Relaxed structures from a DFT study of interstitial Cu at the Σ7 (321)[-111] symmetric tilt grain boundary in diamond-cubic Si

They can include metastable forms and reference structures, such as a clean host or a free molecule. Learned potentials proposed many of the starting structures, and made any amorphous part.

A periodic cell (CuSi252, charge +1), relaxed in r2SCAN:
253
Lattice="12.5729 -5.8805 0 3.1432 11.7609 0 0 0 30.6674" pbc="T T T"
Si 6.684 -1.757 0.156
Si 3.542 4.123 0.155
Si 12.971 4.124 0.157
Si 5.885 0.267 0.952
Si 2.742 6.148 0.951
Si 12.171 6.148 0.951
Si 3.564 0.443 1.089
Si 12.994 0.443 1.089
Si 9.85 6.324 1.089
Si 13.018 -3.319 1.23
Si 9.874 2.561 1.231
Si 6.731 8.442 1.23
Si 2.78 2.539 1.682
Si 12.21 2.539 1.684
Si 9.067 8.42 1.683
Si 9.797 -1.36 2.037
Si 6.654 4.52 2.036
Si 3.511 10.401 2.036
Si 12.129 -1.367 2.205
Si 8.986 4.514 2.204
Si 5.843 10.394 2.205
Si 12.26 -5.062 2.728
Si 9.116 0.818 2.729
Si 5.973 6.698 2.728
Si 6.792 0.836 2.987
Si 3.648 6.716 2.986
Si 13.078 6.717 2.986
Si 9.049 -2.951 3.614
Si 5.906 2.929 3.612
Si 2.763 8.809 3.611
Si 6.703 -2.919 3.807
Si 3.56 2.961 3.805
Si 12.989 2.961 3.807
Si 3.562 -0.874 4.365
Si 12.99 -0.873 4.366
Si 5.931 -0.812 4.438
Si 9.847 5.008 4.364
Si 2.787 5.067 4.435
Si 12.217 5.069 4.435
Si 0.439 1.236 4.99
Si 9.868 1.235 4.992
Si 6.725 7.114 4.991
Si 2.777 1.217 5.146
Si 12.207 1.217 5.149
Si 9.064 7.098 5.149
Si 12.222 -2.562 5.798
Si 9.863 -2.518 5.782
Si 9.079 3.318 5.795
Si 6.719 3.362 5.779
Si 3.578 9.243 5.778
Si 5.938 9.197 5.798
Si 9.074 -0.426 6.508
Si 5.93 5.454 6.505
Si 15.359 5.455 6.503
Si 6.715 -0.402 6.598
Si 3.572 5.477 6.593
Si 13.001 5.481 6.593
Si 9.067 -4.173 7.268
Si 3.57 1.652 7.317
Si 5.925 1.708 7.266
Si 12.998 1.654 7.32
Si 9.855 7.535 7.321
Si 2.78 7.587 7.26
Si 5.933 -2.105 8.019
Si 13.005 -2.139 7.985
Si 9.862 3.743 7.98
Si 2.786 3.773 8.011
Si 12.215 3.777 8.008
Si 6.723 9.619 7.983
Si 2.79 -0.055 8.741
Si 12.218 -0.051 8.749
Si 0.43 -0.03 8.714
Si 9.857 -0.032 8.722
Si 6.716 5.848 8.718
Si 9.076 5.829 8.747
Si 12.211 -3.819 9.424
Si 9.853 -3.748 9.439
Si 6.711 2.133 9.435
Si 9.069 2.064 9.419
Si 5.929 7.941 9.425
Si 3.572 8.012 9.426
Si 6.71 -1.673 10.2
Si 9.06 -1.676 10.246
Si 3.57 4.203 10.188
Si 5.918 4.206 10.242
Si 12.992 4.217 10.185
Si 2.767 10.082 10.224
Si 3.593 0.359 10.916
Si 13.017 0.366 10.929
Si 5.95 0.47 10.894
Si 9.872 6.249 10.925
Si 2.802 6.345 10.874
Si 12.23 6.351 10.898
Si 12.986 -3.419 11.598
Si 2.782 2.461 11.56
Si 9.837 2.471 11.593
Si 12.207 2.476 11.558
Si 6.7 8.344 11.601
Si 9.073 8.349 11.585
Si 9.022 4.551 12.342
Si 5.891 10.428 12.344
Si 12.171 -1.337 12.35
Si 3.565 10.516 12.439
Si 9.844 -1.267 12.477
Si 6.694 4.618 12.474
Si 3.627 6.811 13.036
Si 6.739 0.928 13.074
Si 13.022 6.82 13.077
Si 12.236 -5.017 13.172
Si 9.097 0.861 13.153
Si 5.981 6.746 13.195
Si 13.132 2.964 13.643
Si 6.858 -2.992 13.682
Si 3.734 2.813 13.658
Si 9.141 -2.891 14.06
Si 6.012 2.983 14.056
Si 2.892 8.939 14.079
Si 5.916 -0.935 14.181
Si 2.816 4.875 14.172
Si 12.166 4.983 14.21
Si 13.073 -1.668 14.467
Si 3.643 -1.643 14.46
Cu 14.233 1.028 14.486
Si 9.907 4.239 14.463
Si 9.859 1.927 15.147
Si 13.018 -3.977 15.176
Si 6.742 7.821 15.184
Si 2.755 1.77 15.492
Si 12.165 1.816 15.511
Si 9.052 7.671 15.496
Si 12.964 -0.263 16.303
Si 3.565 -0.247 16.297
Si 9.832 5.641 16.298
Si 5.887 -0.414 16.423
Si 2.735 5.464 16.433
Si 12.154 5.475 16.45
Si 9.002 -2.53 16.57
Si 5.862 3.351 16.566
Si 2.727 9.252 16.596
Si 6.667 -2.509 17.028
Si 3.525 3.353 17.014
Si 12.962 3.383 17.039
Si 12.217 -4.49 17.388
Si 9.083 1.393 17.375
Si 5.938 7.272 17.385
Si 6.747 1.396 17.543
Si 9.885 -4.477 17.559
Si 3.607 7.278 17.554
Si 9.753 -0.787 18.075
Si 6.611 5.092 18.077
Si 3.478 10.987 18.101
Si 2.66 -0.802 18.337
Si 8.935 5.076 18.336
Si 12.075 -0.796 18.363
Si 12.969 -2.896 18.96
Si 9.824 2.983 18.957
Si 6.683 8.863 18.963
Si 2.744 2.956 19.145
Si 12.171 2.956 19.158
Si 9.03 8.832 19.151
Si 5.89 0.906 19.709
Si 2.744 6.789 19.717
Si 12.168 6.788 19.718
Si 3.52 0.848 19.782
Si 12.949 0.854 19.797
Si 9.798 6.724 19.787
Si 9.005 -1.203 20.341
Si 5.863 4.676 20.34
Si 15.292 4.679 20.354
Si 6.666 -1.186 20.495
Si 3.525 4.695 20.495
Si 12.953 4.699 20.502
Si 9.794 -3.285 21.148
Si 12.154 -3.329 21.13
Si 9.013 2.549 21.127
Si 6.653 2.593 21.145
Si 5.87 8.43 21.131
Si 3.511 8.476 21.151
Si 2.733 0.435 21.942
Si 0.374 0.461 21.861
Si 9.8 0.457 21.856
Si 6.658 6.337 21.856
Si 9.016 6.313 21.945
Si 12.158 0.433 21.951
Si 12.95 -1.677 22.616
Si 9.806 4.203 22.615
Si 6.665 10.086 22.615
Si 5.876 -1.623 22.668
Si 2.732 4.256 22.667
Si 12.161 4.257 22.671
Si 9.01 -3.711 23.333
Si 5.869 2.168 23.33
Si 2.724 8.048 23.334
Si 3.515 2.136 23.365
Si 12.943 2.137 23.369
Si 9.8 8.016 23.365
Si 6.655 0.081 24.094
Si 9.015 0.061 24.068
Si 5.872 5.941 24.067
Si 15.302 5.943 24.071
Si 3.511 5.961 24.093
Si 12.941 5.963 24.095
Si 12.162 -2.105 24.785
Si 9.804 -2.033 24.771
Si 6.661 3.847 24.77
Si 9.019 3.775 24.784
Si 3.518 9.729 24.771
Si 5.876 9.657 24.784
Si 2.734 1.699 25.544
Si 12.163 1.699 25.547
Si 9.02 7.579 25.544
Si 12.958 -4.175 25.593
Si 9.814 1.704 25.591
Si 6.671 7.585 25.589
Si 3.497 -0.441 26.242
Si 12.927 -0.442 26.243
Si 9.783 5.439 26.241
Si 5.855 -0.34 26.27
Si 2.711 5.54 26.27
Si 12.141 5.541 26.271
Si 6.658 -2.442 26.922
Si 9.028 -2.439 26.943
Si 3.516 3.439 26.922
Si 5.885 3.44 26.942
Si 12.945 3.44 26.923
Si 2.742 9.322 26.942
Si 9.849 -4.52 27.683
Si 6.706 1.36 27.683
Si 3.563 7.241 27.682
Si 12.174 -4.594 27.82
Si 9.03 1.286 27.819
Si 5.887 7.167 27.818
Si 2.704 -0.906 28.42
Si 12.133 -0.906 28.42
Si 8.99 4.974 28.42
Si 9.776 -0.839 28.51
Si 6.633 5.042 28.509
Si 3.49 10.922 28.51
Si 2.584 3.018 29.018
Si 12.014 3.019 29.019
Si 8.871 8.899 29.018
Si 12.875 -2.958 29.391
Si 9.731 2.922 29.391
Si 6.588 8.802 29.39
Si 3.53 0.963 29.514
Si 12.959 0.963 29.514
Si 9.816 6.844 29.514
Si 5.8 1.674 29.793
Si 2.656 7.554 29.792
Si 12.086 7.555 29.793
Si 8.993 -1.903 30.5
Si 5.85 3.977 30.499
Si 2.707 9.858 30.5

A periodic cell (CuSi252, charge +1), relaxed in r2SCAN:
253
Lattice="12.5729 -5.8805 0 3.1432 11.7609 0 0 0 30.6674" pbc="T T T"
Si 6.67 -1.788 0.203
Si 3.527 4.092 0.203
Si 12.957 4.093 0.203
Si 5.871 0.236 1
Si 2.728 6.116 1.001
Si 12.157 6.117 1
Si 3.549 0.412 1.137
Si 12.979 0.412 1.137
Si 9.836 6.293 1.136
Si 13.003 -3.35 1.278
Si 9.86 2.531 1.278
Si 6.716 8.411 1.279
Si 2.766 2.508 1.731
Si 12.195 2.509 1.73
Si 9.052 8.389 1.731
Si 9.783 -1.39 2.084
Si 6.64 4.49 2.085
Si 3.497 10.37 2.085
Si 12.114 -1.398 2.252
Si 8.971 4.484 2.252
Si 5.828 10.364 2.253
Si 12.245 -5.094 2.776
Si 9.101 0.788 2.776
Si 5.958 6.668 2.777
Si 6.776 0.806 3.035
Si 3.634 6.686 3.035
Si 13.063 6.687 3.034
Si 9.034 -2.981 3.659
Si 5.891 2.9 3.66
Si 2.748 8.779 3.661
Si 6.687 -2.949 3.854
Si 3.545 2.932 3.854
Si 12.974 2.933 3.852
Si 3.546 -0.902 4.414
Si 12.976 -0.902 4.411
Si 9.832 4.979 4.413
Si 5.915 -0.841 4.485
Si 2.772 5.039 4.486
Si 12.201 5.039 4.484
Si 0.423 1.205 5.038
Si 9.853 1.207 5.038
Si 6.709 7.086 5.04
Si 2.762 1.189 5.196
Si 12.192 1.189 5.192
Si 9.048 7.069 5.196
Si 12.207 -2.592 5.842
Si 9.847 -2.546 5.827
Si 6.704 3.334 5.828
Si 9.064 3.29 5.845
Si 3.562 9.213 5.829
Si 5.921 9.17 5.846
Si 9.057 -0.453 6.551
Si 6.699 -0.429 6.644
Si 5.914 5.426 6.555
Si 15.344 5.425 6.552
Si 3.556 5.45 6.645
Si 12.985 5.45 6.642
Si 9.05 -4.201 7.31
Si 5.909 1.681 7.314
Si 2.767 7.56 7.316
Si 3.553 1.626 7.368
Si 12.984 1.628 7.362
Si 9.838 7.507 7.368
Si 12.991 -2.166 8.027
Si 9.847 3.715 8.03
Si 6.704 9.595 8.032
Si 5.914 -2.133 8.063
Si 2.772 3.747 8.065
Si 12.201 3.747 8.061
Si 0.413 -0.061 8.764
Si 2.773 -0.078 8.794
Si 9.842 -0.056 8.762
Si 12.203 -0.078 8.784
Si 6.698 5.82 8.767
Si 9.058 5.801 8.793
Si 9.836 -3.775 9.479
Si 12.193 -3.847 9.461
Si 9.053 2.037 9.47
Si 6.695 2.107 9.484
Si 5.914 7.915 9.472
Si 3.556 7.987 9.486
Si 6.689 -1.696 10.243
Si 3.551 4.182 10.245
Si 12.982 4.18 10.239
Si 9.038 -1.703 10.278
Si 5.9 4.178 10.293
Si 2.758 10.058 10.29
Si 5.929 0.445 10.941
Si 2.793 6.322 10.944
Si 12.211 6.318 10.929
Si 3.571 0.34 10.972
Si 13.008 0.351 10.955
Si 9.854 6.218 10.971
Si 12.968 -3.442 11.633
Si 2.765 2.443 11.624
Si 9.827 2.441 11.643
Si 12.197 2.444 11.622
Si 6.686 8.319 11.647
Si 9.059 8.323 11.624
Si 12.138 -1.353 12.344
Si 9.005 4.52 12.39
Si 5.871 10.401 12.389
Si 9.818 -1.279 12.504
Si 6.677 4.591 12.524
Si 3.545 10.469 12.519
Si 6.716 0.91 13.12
Si 3.583 6.794 13.125
Si 13.004 6.768 13.106
Si 12.213 -5.048 13.192
Si 9.075 0.843 13.211
Si 5.947 6.719 13.223
Si 6.847 -3.015 13.725
Si 3.682 2.858 13.728
Si 13.131 2.86 13.718
Si 9.142 -2.934 14.061
Si 5.97 2.959 14.101
Si 2.839 8.842 14.099
Si 5.903 -0.959 14.22
Si 2.774 4.926 14.245
Si 12.181 4.911 14.222
Si 13.062 -1.65 14.444
Si 3.635 -1.673 14.499
Si 9.909 4.209 14.503
Si 12.992 -4 15.19
Si 9.851 1.902 15.208
Si 6.737 7.786 15.215
Si 12.157 1.777 15.53
Si 9.053 7.639 15.537
Si 2.737 1.768 15.553
Cu 11.559 -2.247 16.235
Si 3.537 -0.271 16.331
Si 12.979 -0.226 16.349
Si 9.834 5.609 16.337
Si 5.867 -0.43 16.461
Si 2.725 5.421 16.489
Si 12.154 5.43 16.464
Si 9.027 -2.578 16.602
Si 5.845 3.318 16.614
Si 2.698 9.194 16.605
Si 6.658 -2.524 17.063
Si 3.51 3.331 17.089
Si 12.939 3.34 17.07
Si 9.061 1.363 17.417
Si 5.923 7.235 17.415
Si 12.2 -4.533 17.458
Si 9.865 -4.542 17.615
Si 6.729 1.365 17.597
Si 3.586 7.246 17.591
Si 9.749 -0.806 18.144
Si 6.599 5.059 18.118
Si 3.468 10.916 18.122
Si 2.65 -0.842 18.373
Si 12.077 -0.825 18.412
Si 8.926 5.04 18.372
Si 12.959 -2.935 19.031
Si 9.809 2.945 19.005
Si 6.675 8.823 18.994
Si 2.734 2.913 19.21
Si 12.157 2.923 19.192
Si 9.029 8.796 19.189
Si 3.501 0.802 19.835
Si 12.95 0.832 19.849
Si 5.872 0.869 19.758
Si 9.781 6.684 19.831
Si 12.148 6.742 19.777
Si 2.743 6.752 19.759
Si 8.989 -1.247 20.404
Si 5.853 4.641 20.384
Si 15.28 4.642 20.389
Si 6.65 -1.223 20.544
Si 3.514 4.659 20.549
Si 12.941 4.654 20.548
Si 12.136 -3.37 21.194
Si 9.778 -3.329 21.203
Si 8.998 2.514 21.174
Si 6.637 2.557 21.192
Si 3.506 8.441 21.193
Si 5.867 8.395 21.17
Si 0.361 0.417 21.907
Si 9.789 0.424 21.904
Si 6.644 6.3 21.902
Si 2.719 0.394 21.994
Si 12.147 0.396 21.996
Si 9.001 6.276 21.992
Si 5.864 -1.661 22.718
Si 12.939 -1.712 22.669
Si 2.721 4.221 22.719
Si 9.793 4.166 22.662
Si 12.149 4.218 22.718
Si 6.653 10.046 22.663
Si 8.995 -3.75 23.387
Si 3.502 2.098 23.413
Si 5.855 2.133 23.378
Si 12.934 2.1 23.415
Si 2.715 8.014 23.378
Si 9.785 7.978 23.414
Si 6.643 0.046 24.141
Si 9.003 0.025 24.116
Si 3.499 5.927 24.144
Si 5.859 5.906 24.115
Si 12.928 5.924 24.144
Si 15.289 5.904 24.118
Si 9.791 -2.069 24.821
Si 12.149 -2.14 24.837
Si 9.006 3.741 24.831
Si 6.648 3.812 24.817
Si 5.864 9.62 24.832
Si 3.506 9.691 24.82
Si 12.945 -4.212 25.639
Si 2.721 1.663 25.592
Si 9.802 1.67 25.638
Si 12.152 1.663 25.594
Si 6.658 7.549 25.639
Si 9.006 7.543 25.593
Si 3.484 -0.477 26.289
Si 12.914 -0.477 26.293
Si 5.842 -0.374 26.317
Si 9.77 5.403 26.29
Si 2.699 5.506 26.319
Si 12.128 5.505 26.32
Si 6.645 -2.476 26.97
Si 9.015 -2.474 26.992
Si 3.503 3.404 26.969
Si 5.872 3.407 26.989
Si 12.933 3.404 26.971
Si 2.729 9.286 26.991
Si 9.836 -4.554 27.731
Si 6.693 1.326 27.73
Si 3.55 7.206 27.732
Si 12.161 -4.628 27.867
Si 9.018 1.253 27.866
Si 5.874 7.133 27.867
Si 2.691 -0.94 28.468
Si 12.12 -0.94 28.47
Si 8.977 4.941 28.468
Si 9.762 -0.872 28.558
Si 6.619 5.008 28.557
Si 3.477 10.888 28.557
Si 2.571 2.985 29.066
Si 12 2.985 29.066
Si 8.857 8.866 29.066
Si 12.861 -2.992 29.44
Si 9.718 2.889 29.439
Si 6.574 8.769 29.439
Si 3.517 0.93 29.561
Si 12.946 0.931 29.562
Si 9.803 6.811 29.561
Si 5.786 1.642 29.84
Si 2.643 7.522 29.842
Si 12.072 7.522 29.841
Si 8.978 -1.935 30.548
Si 5.836 3.945 30.548
Si 2.693 9.826 30.548

A periodic cell (CuSi252, charge +1), relaxed in r2SCAN:
253
Lattice="12.5729 -5.8805 0 3.1432 11.7609 0 0 0 30.6674" pbc="T T T"
Si 6.672 -1.767 0.162
Si 3.53 4.113 0.16
Si 12.959 4.114 0.161
Si 5.874 0.258 0.958
Si 2.73 6.138 0.956
Si 12.16 6.138 0.958
Si 3.553 0.434 1.095
Si 12.983 0.435 1.094
Si 9.839 6.314 1.096
Si 13.006 -3.327 1.233
Si 9.863 2.553 1.236
Si 6.72 8.432 1.235
Si 2.769 2.53 1.688
Si 12.198 2.53 1.688
Si 9.055 8.41 1.69
Si 9.786 -1.368 2.042
Si 6.643 4.511 2.042
Si 3.5 10.392 2.039
Si 12.118 -1.375 2.208
Si 8.975 4.505 2.211
Si 5.832 10.385 2.209
Si 12.248 -5.071 2.729
Si 9.106 0.809 2.735
Si 5.963 6.689 2.733
Si 6.781 0.828 2.993
Si 3.638 6.708 2.99
Si 13.067 6.709 2.992
Si 9.038 -2.959 3.617
Si 5.896 2.921 3.619
Si 2.752 8.801 3.614
Si 6.691 -2.927 3.812
Si 3.55 2.953 3.81
Si 12.979 2.954 3.811
Si 3.551 -0.881 4.369
Si 12.981 -0.878 4.368
Si 5.92 -0.82 4.443
Si 9.837 5 4.372
Si 2.777 5.06 4.44
Si 12.206 5.061 4.443
Si 0.429 1.23 4.989
Si 9.858 1.228 4.997
Si 6.715 7.108 4.996
Si 2.767 1.209 5.151
Si 12.197 1.212 5.153
Si 9.053 7.09 5.155
Si 12.211 -2.568 5.796
Si 9.851 -2.524 5.784
Si 9.072 3.311 5.805
Si 6.711 3.356 5.786
Si 3.568 9.236 5.78
Si 5.928 9.191 5.802
Si 9.063 -0.432 6.512
Si 5.922 5.448 6.512
Si 15.35 5.449 6.499
Si 6.705 -0.408 6.601
Si 3.563 5.471 6.597
Si 12.992 5.473 6.601
Si 9.055 -4.179 7.269
Si 3.561 1.647 7.322
Si 5.916 1.702 7.271
Si 12.991 1.65 7.324
Si 9.843 7.528 7.327
Si 2.773 7.581 7.263
Si 5.923 -2.111 8.023
Si 12.997 -2.138 7.979
Si 9.855 3.736 7.991
Si 2.777 3.767 8.016
Si 12.21 3.771 8.024
Si 6.713 9.616 7.987
Si 2.785 -0.058 8.75
Si 12.207 -0.054 8.747
Si 0.425 -0.034 8.705
Si 9.847 -0.037 8.724
Si 6.706 5.843 8.725
Si 9.067 5.821 8.755
Si 12.195 -3.824 9.404
Si 9.839 -3.748 9.437
Si 6.701 2.128 9.441
Si 9.058 2.057 9.429
Si 5.925 7.939 9.43
Si 3.567 8.005 9.428
Si 6.701 -1.675 10.203
Si 3.555 4.201 10.194
Si 5.904 4.2 10.247
Si 12.993 4.207 10.205
Si 2.771 10.081 10.217
Si 9.05 -1.678 10.25
Si 3.585 0.366 10.926
Si 13.004 0.367 10.924
Si 5.943 0.467 10.903
Si 9.866 6.241 10.934
Si 2.787 6.344 10.878
Si 12.224 6.346 10.894
Si 12.984 -3.378 11.556
Si 2.784 2.466 11.588
Si 9.827 2.457 11.605
Si 12.196 2.468 11.578
Si 6.707 8.336 11.604
Si 9.077 8.346 11.589
Si 9.003 4.538 12.342
Si 12.155 -1.323 12.352
Si 5.931 10.424 12.368
Si 3.618 10.486 12.417
Si 9.83 -1.266 12.482
Si 6.679 4.608 12.478
Si 3.604 6.766 13.047
Si 6.724 0.926 13.086
Si 12.979 6.843 13.082
Si 12.308 -4.943 13.171
Si 9.082 0.855 13.175
Si 5.96 6.742 13.175
Si 6.855 -3.002 13.693
Si 13.097 2.828 13.697
Si 3.708 2.881 13.69
Cu 14.305 4.908 13.79
Si 9.136 -2.872 14.092
Si 5.991 2.979 14.065
Si 2.876 8.774 14.092
Si 5.914 -0.944 14.193
Si 2.766 4.937 14.19
Si 12.04 4.979 14.193
Si 3.646 -1.66 14.488
Si 13.067 -1.628 14.462
Si 9.815 4.189 14.491
Si 13.035 -3.92 15.197
Si 9.842 1.895 15.187
Si 6.722 7.796 15.181
Si 2.765 1.782 15.505
Si 12.156 1.793 15.537
Si 9.033 7.656 15.498
Si 3.548 -0.246 16.306
Si 12.974 -0.24 16.303
Si 9.811 5.628 16.308
Si 5.87 -0.424 16.435
Si 2.725 5.46 16.431
Si 12.134 5.466 16.447
Si 8.98 -2.533 16.593
Si 5.848 3.34 16.579
Si 2.697 9.207 16.608
Si 6.643 -2.523 17.035
Si 3.513 3.366 17.036
Si 12.932 3.376 17.047
Si 12.203 -4.501 17.385
Si 9.055 1.372 17.401
Si 5.923 7.258 17.39
Si 9.868 -4.488 17.556
Si 6.725 1.384 17.56
Si 3.592 7.252 17.572
Si 9.743 -0.799 18.094
Si 6.596 5.08 18.086
Si 3.461 10.966 18.084
Si 2.643 -0.817 18.34
Si 12.069 -0.817 18.338
Si 8.919 5.062 18.35
Si 12.953 -2.911 18.964
Si 9.806 2.969 18.97
Si 6.667 8.849 18.967
Si 2.727 2.938 19.156
Si 12.153 2.94 19.167
Si 9.013 8.818 19.16
Si 5.867 0.891 19.721
Si 2.724 6.768 19.729
Si 12.155 6.772 19.72
Si 3.498 0.831 19.793
Si 12.928 0.83 19.791
Si 9.786 6.712 19.794
Si 5.845 4.662 20.349
Si 15.277 4.663 20.348
Si 8.99 -1.218 20.353
Si 6.65 -1.2 20.504
Si 3.506 4.676 20.507
Si 12.939 4.683 20.506
Si 12.14 -3.345 21.134
Si 8.995 2.535 21.138
Si 5.853 8.415 21.135
Si 9.78 -3.301 21.154
Si 6.635 2.579 21.154
Si 3.493 8.46 21.154
Si 0.357 0.444 21.861
Si 9.785 0.443 21.865
Si 6.642 6.323 21.862
Si 2.714 0.418 21.951
Si 12.143 0.419 21.951
Si 9.001 6.298 21.952
Si 12.934 -1.691 22.62
Si 9.791 4.189 22.622
Si 6.648 10.07 22.621
Si 5.86 -1.638 22.675
Si 2.716 4.241 22.677
Si 12.146 4.243 22.677
Si 8.995 -3.727 23.339
Si 5.852 2.154 23.339
Si 2.709 8.036 23.339
Si 3.498 2.12 23.372
Si 12.929 2.122 23.371
Si 9.785 8.002 23.372
Si 9 0.047 24.076
Si 6.639 0.067 24.1
Si 3.497 5.948 24.1
Si 5.858 5.928 24.074
Si 12.926 5.948 24.102
Si 15.287 5.928 24.073
Si 12.147 -2.118 24.79
Si 9.789 -2.047 24.776
Si 6.646 3.834 24.776
Si 9.004 3.762 24.792
Si 5.861 9.643 24.79
Si 3.503 9.715 24.776
Si 12.943 -4.189 25.595
Si 2.72 1.685 25.551
Si 9.8 1.691 25.597
Si 12.149 1.686 25.55
Si 6.657 7.571 25.596
Si 9.006 7.566 25.551
Si 3.483 -0.455 26.248
Si 12.913 -0.455 26.247
Si 9.769 5.426 26.248
Si 5.841 -0.353 26.276
Si 2.697 5.528 26.276
Si 12.127 5.528 26.277
Si 6.645 -2.454 26.928
Si 9.015 -2.452 26.948
Si 3.502 3.426 26.927
Si 5.872 3.428 26.948
Si 12.931 3.426 26.927
Si 2.728 9.309 26.948
Si 9.836 -4.533 27.689
Si 6.692 1.348 27.688
Si 3.549 7.229 27.688
Si 12.16 -4.605 27.824
Si 9.017 1.275 27.825
Si 5.874 7.155 27.824
Si 2.691 -0.918 28.426
Si 12.12 -0.917 28.425
Si 8.977 4.963 28.427
Si 9.763 -0.85 28.515
Si 6.62 5.03 28.515
Si 3.476 10.911 28.514
Si 2.572 3.007 29.023
Si 12.001 3.008 29.024
Si 8.858 8.888 29.025
Si 12.863 -2.969 29.395
Si 9.718 2.911 29.397
Si 6.575 8.791 29.396
Si 3.517 0.952 29.519
Si 12.947 0.953 29.519
Si 9.803 6.833 29.521
Si 5.787 1.663 29.798
Si 2.644 7.544 29.797
Si 12.073 7.544 29.799
Si 8.981 -1.913 30.505
Si 5.838 3.967 30.505
Si 2.694 9.848 30.504
